Relaxed crystal structures

CaMg5Bi3 (P63/mmc), relaxed in r2SCAN:
{"group": "P6_3/mmc", "cell": {"a": 5.312, "c": 19.518}, "sites": [["Ca", "2c", "1/3", "2/3", 0.25], ["Mg", "2a", 0, 0, 0], ["Mg", "4e", 0, 0, 0.1563], ["Mg", "4f", "1/3", "2/3", 0.5834], ["Bi", "2d", "1/3", "2/3", 0.75], ["Bi", "4f", "1/3", "2/3", 0.0813]]}

CaMg5Bi3 (P-3m1), relaxed in r2SCAN:
{"group": "P-3m1", "cell": {"a": 4.82, "c": 25.731}, "sites": [["Mg", "2d", "2/3", "1/3", -0.0052], ["Mg", "2c", 0, 0, 0.0583], ["Bi", "2d", "1/3", "2/3", 0.125], ["Mg", "2d", "2/3", "1/3", 0.163], ["Mg", "2d", "1/3", "2/3", 0.2419], ["Bi", "2d", "2/3", "1/3", 0.2792], ["Ca", "2c", 0, 0, 0.3518], ["Bi", "2d", "1/3", "2/3", 0.4233], ["Mg", "2d", "2/3", "1/3", 0.4613]]}

CaMg5Bi3 (P-3m1), relaxed in r2SCAN:
{"group": "P-3m1", "cell": {"a": 4.774, "c": 103.774}, "sites": [["Mg", "1a", 0, 0, 0], ["Mg", "2d", "2/3", "1/3", 0.0102], ["Mg", "2d", "1/3", "2/3", 0.0198], ["Mg", "2c", 0, 0, 0.0311], ["Mg", "2d", "2/3", "1/3", 0.0404], ["Mg", "2d", "1/3", "2/3", 0.0488], ["Mg", "2c", 0, 0, 0.0618], ["Bi", "2d", "1/3", "2/3", 0.0783], ["Mg", "2d", "2/3", "1/3", 0.0883], ["Mg", "2d", "1/3", "2/3", 0.1076], ["Bi", "2d", "2/3", "1/3", 0.117], ["Ca", "2c", 0, 0, 0.1352], ["Bi", "2d", "1/3", "2/3", 0.1529], ["Mg", "2d", "2/3", "1/3", 0.1626], ["Mg", "2d", "1/3", "2/3", 0.1817], ["Bi", "2d", "2/3", "1/3", 0.1911], ["Ca", "2c", 0, 0, 0.2092], ["Bi", "2d", "1/3", "2/3", 0.2269], ["Mg", "2d", "2/3", "1/3", 0.2367], ["Mg", "2d", "1/3", "2/3", 0.2556], ["Bi", "2d", "2/3", "1/3", 0.2655], ["Mg", "2c", 0, 0, 0.2815], ["Bi", "2d", "1/3", "2/3", 0.2972], ["Mg", "2d", "2/3", "1/3", 0.3072], ["Mg", "2d", "1/3", "2/3", 0.326], ["Bi", "2d", "2/3", "1/3", 0.3357], ["Ca", "2c", 0, 0, 0.3537], ["Bi", "2d", "1/3", "2/3", 0.3716], ["Mg", "2d", "2/3", "1/3", 0.3811], ["Mg", "2d", "1/3", "2/3", 0.4002], ["Bi", "2d", "2/3", "1/3", 0.4098], ["Ca", "2c", 0, 0, 0.4277], ["Bi", "2d", "1/3", "2/3", 0.4456], ["Mg", "2d", "2/3", "1/3", 0.4553], ["Mg", "2d", "1/3", "2/3", 0.4742], ["Bi", "2d", "2/3", "1/3", 0.4842], ["Mg", "1b", 0, 0, 0.5]]}

CaMg5Bi3 (Amm2), relaxed in r2SCAN:
{"group": "Amm2", "cell": {"a": 4.539, "b": 12.742, "c": 8.42}, "sites": [["Bi", "2b", 0.5, 0, 0], ["Bi", "4d", 0, 0.323, -0.0368], ["Mg", "2a", 0, 0, 0.2298], ["Mg", "4d", 0, 0.1191, 0.8185], ["Ca", "2b", 0.5, 0, 0.5698], ["Mg", "4e", 0.5, 0.2889, 0.6891]]}

CaMg5Bi3 (P312), relaxed in r2SCAN:
{"group": "P312", "cell": {"a": 8.213, "c": 35.531}, "sites": [["Mg", "1a", 0, 0, 0], ["Mg", "2g", 0, 0, 0.086], ["Mg", "6l", 0.425, 0.1353, 0.039], ["Mg", "6l", 0.5729, 0.8648, 0.0387], ["Bi", "6l", 0.3297, -0.0118, 0.1191], ["Mg", "6l", 0.6733, 0.0097, 0.1476], ["Mg", "6l", 0.3293, -0.0028, 0.2037], ["Bi", "6l", 0.6657, 0.0018, 0.2318], ["Ca", "2g", 0, 0, 0.2845], ["Ca", "2h", "1/3", "2/3", 0.2844], ["Ca", "2i", "2/3", "1/3", 0.2847], ["Bi", "6l", 0.3351, -0.0002, 0.3371], ["Mg", "6l", 0.6697, 0.0001, 0.3654], ["Mg", "6l", 0.3371, -0.0001, 0.4208], ["Bi", "6l", 0.6744, 0.0001, 0.4495], ["Mg", "1b", 0, 0, 0.5], ["Ca", "1d", "1/3", "2/3", 0.5], ["Ca", "1f", "2/3", "1/3", 0.5]]}

CaMg5Bi3 (P2/m), relaxed in r2SCAN:
{"group": "P2/m", "cell": {"a": 8.187, "b": 4.749, "c": 53.355, "beta": 89.71}, "sites": [["Mg", "1a", 0, 0, 0], ["Mg", "1d", 0.5, 0, 0], ["Mg", "2n", 0.2486, 0.5, -0.0015], ["Mg", "2m", 0.2568, 0, 0.0414], ["Mg", "2m", 0.735, 0, 0.0449], ["Mg", "2n", 0.011, 0.5, 0.0438], ["Mg", "2n", 0.4891, 0.5, 0.043], ["Mg", "2m", 0.0059, 0, 0.0854], ["Bi", "2m", 0.6743, 0, 0.1034], ["Bi", "2n", 0.1874, 0.5, 0.103], ["Mg", "2m", 0.3514, 0, 0.1237], ["Mg", "2n", 0.8372, 0.5, 0.1231], ["Mg", "2m", 0.6839, 0, 0.1599], ["Mg", "2n", 0.1735, 0.5, 0.1602], ["Bi", "2m", 0.3455, 0, 0.1786], ["Bi", "2n", 0.8432, 0.5, 0.1797], ["Ca", "2m", 0.0096, 0, 0.2143], ["Ca", "2n", 0.5097, 0.5, 0.2142], ["Bi", "2m", 0.6747, 0, 0.2492], ["Bi", "2n", 0.1752, 0.5, 0.2492], ["Mg", "2m", 0.3406, 0, 0.2681], ["Mg", "2n", 0.8404, 0.5, 0.268], ["Mg", "2m", 0.6731, 0, 0.305], ["Mg", "2n", 0.1733, 0.5, 0.305], ["Bi", "2m", 0.3386, 0, 0.3238], ["Bi", "2n", 0.8388, 0.5, 0.3238], ["Ca", "2m", 0.0039, 0, 0.3588], ["Ca", "2n", 0.5041, 0.5, 0.3588], ["Bi", "2m", 0.6693, 0, 0.3938], ["Bi", "2n", 0.1693, 0.5, 0.3938], ["Mg", "2m", 0.3348, 0, 0.4129], ["Mg", "2n", 0.8349, 0.5, 0.4129], ["Mg", "2m", 0.6679, 0, 0.4495], ["Mg", "2n", 0.1679, 0.5, 0.4495], ["Bi", "2m", 0.3332, 0, 0.4691], ["Bi", "2n", 0.8332, 0.5, 0.4691], ["Mg", "1c", 0, 0, 0.5], ["Mg", "1h", 0.5, 0.5, 0.5]]}

CaMg5Bi3 (P-3m1), relaxed in r2SCAN:
{"group": "P-3m1", "cell": {"a": 4.765, "c": 103.815}, "sites": [["Mg", "2d", "1/3", "2/3", 0.0053], ["Mg", "2c", 0, 0, 0.0148], ["Mg", "2d", "2/3", "1/3", 0.0249], ["Mg", "2d", "1/3", "2/3", 0.0366], ["Mg", "2c", 0, 0, 0.0444], ["Mg", "2d", "2/3", "1/3", 0.0541], ["Mg", "2d", "1/3", "2/3", 0.07], ["Bi", "2d", "2/3", "1/3", 0.0818], ["Ca", "2c", 0, 0, 0.0994], ["Bi", "2d", "1/3", "2/3", 0.1173], ["Mg", "2d", "2/3", "1/3", 0.1271], ["Mg", "2d", "1/3", "2/3", 0.1459], ["Bi", "2d", "2/3", "1/3", 0.1559], ["Mg", "2c", 0, 0, 0.1718], ["Bi", "2d", "1/3", "2/3", 0.1876], ["Mg", "2d", "2/3", "1/3", 0.1976], ["Mg", "2d", "1/3", "2/3", 0.2165], ["Bi", "2d", "2/3", "1/3", 0.2262], ["Ca", "2c", 0, 0, 0.2441], ["Bi", "2d", "1/3", "2/3", 0.2621], ["Mg", "2d", "2/3", "1/3", 0.2717], ["Mg", "2d", "1/3", "2/3", 0.2907], ["Bi", "2d", "2/3", "1/3", 0.3003], ["Ca", "2c", 0, 0, 0.3182], ["Bi", "2d", "1/3", "2/3", 0.3361], ["Mg", "2d", "2/3", "1/3", 0.3459], ["Mg", "2d", "1/3", "2/3", 0.3647], ["Bi", "2d", "2/3", "1/3", 0.3747], ["Mg", "2c", 0, 0, 0.3906], ["Bi", "2d", "1/3", "2/3", 0.4064], ["Mg", "2d", "2/3", "1/3", 0.4165], ["Mg", "2d", "1/3", "2/3", 0.4353], ["Bi", "2d", "2/3", "1/3", 0.445], ["Ca", "2c", 0, 0, 0.463], ["Bi", "2d", "1/3", "2/3", 0.4809], ["Mg", "2d", "2/3", "1/3", 0.4905]]}

Mg2Bi (P-3m1), relaxed in r2SCAN:
{"group": "P-3m1", "cell": {"a": 4.713, "c": 9.913}, "sites": [["Mg", "2c", 0, 0, 0.1451], ["Bi", "2d", "1/3", "2/3", 0.293], ["Mg", "2d", "2/3", "1/3", 0.4047]]}

CaMg5Bi3 (P2/m), relaxed in r2SCAN:
{"group": "P2/m", "cell": {"a": 7.557, "b": 4.716, "c": 57.696, "beta": 94.83}, "sites": [["Mg", "1a", 0, 0, 0], ["Bi", "2n", 0.2382, 0.5, 0.0225], ["Mg", "2n", 0.6356, 0.5, 0.0236], ["Bi", "2m", 0.7871, 0, 0.0464], ["Mg", "2m", 0.3931, 0, 0.0468], ["Ca", "2n", 0.0408, 0.5, 0.0713], ["Bi", "2m", 0.2989, 0, 0.0949], ["Mg", "2m", 0.6889, 0, 0.0946], ["Bi", "2n", 0.8331, 0.5, 0.1191], ["Mg", "2n", 0.4438, 0.5, 0.1192], ["Ca", "2m", 0.0894, 0, 0.143], ["Bi", "2n", 0.3451, 0.5, 0.1671], ["Mg", "2n", 0.7348, 0.5, 0.167], ["Bi", "2m", 0.8808, 0, 0.1911], ["Mg", "2m", 0.491, 0, 0.1913], ["Ca", "2n", 0.1363, 0.5, 0.2152], ["Bi", "2m", 0.3927, 0, 0.2392], ["Mg", "2m", 0.7825, 0, 0.239], ["Bi", "2n", 0.9273, 0.5, 0.2633], ["Mg", "2n", 0.5382, 0.5, 0.2636], ["Ca", "2m", 0.1837, 0, 0.2871], ["Bi", "2n", 0.4417, 0.5, 0.3119], ["Mg", "2n", 0.8367, 0.5, 0.3116], ["Bi", "2m", 0.988, 0, 0.3359], ["Mg", "2m", 0.5912, 0, 0.3352], ["Mg", "2n", 0.2415, 0.5, 0.3568], ["Bi", "2m", 0.4732, 0, 0.3826], ["Mg", "2m", 0.8587, 0, 0.382], ["Bi", "2n", 1.0367, 0.5, 0.4009], ["Mg", "2n", 0.6181, 0.5, 0.4113], ["Mg", "2m", 0.2609, 0, 0.425], ["Mg", "2m", 0.6921, 0, 0.4547], ["Mg", "2n", 0.9781, 0.5, 0.4486], ["Mg", "2n", 0.414, 0.5, 0.4613], ["Mg", "2m", 0.1024, 0, 0.4772], ["Mg", "1g", 0.5, 0, 0.5], ["Mg", "2n", 0.2151, 0.5, 0.5077]]}

CaMg5Bi3 (C2/c), relaxed in r2SCAN:
{"group": "C2/c", "cell": {"a": 104.221, "b": 4.697, "c": 8.353, "beta": 89.75}, "sites": [["Ca", "8f", 0.0369, 0.25, 0.2492], ["Ca", "8f", 0.1107, 0.2506, 0.2476], ["Mg", "8f", 0.0095, 0.25, 0.9143], ["Mg", "8f", 0.0644, 0.2501, 0.5841], ["Mg", "8f", 0.0834, 0.2502, 0.9127], ["Mg", "8f", 0.1384, 0.2501, 0.583], ["Mg", "8f", 0.157, 0.2586, 0.9136], ["Mg", "8f", 0.181, 0.2777, 0.2537], ["Mg", "8f", 0.2054, 0.0109, 0.6219], ["Mg", "8f", 0.2282, 0.0034, 0.376], ["Mg", "8f", 0.228, 0.4953, 0.1276], ["Mg", "8f", 0.2496, 0.0021, 0.6256], ["Bi", "8f", 0.0191, 0.25, 0.5831], ["Bi", "8f", 0.0548, 0.2499, 0.9154], ["Bi", "8f", 0.0929, 0.2498, 0.5815], ["Bi", "8f", 0.1287, 0.2494, 0.9142], ["Bi", "8f", 0.1676, 0.2372, 0.5829], ["Bi", "8f", 0.2061, 0.511, 0.3762]]}
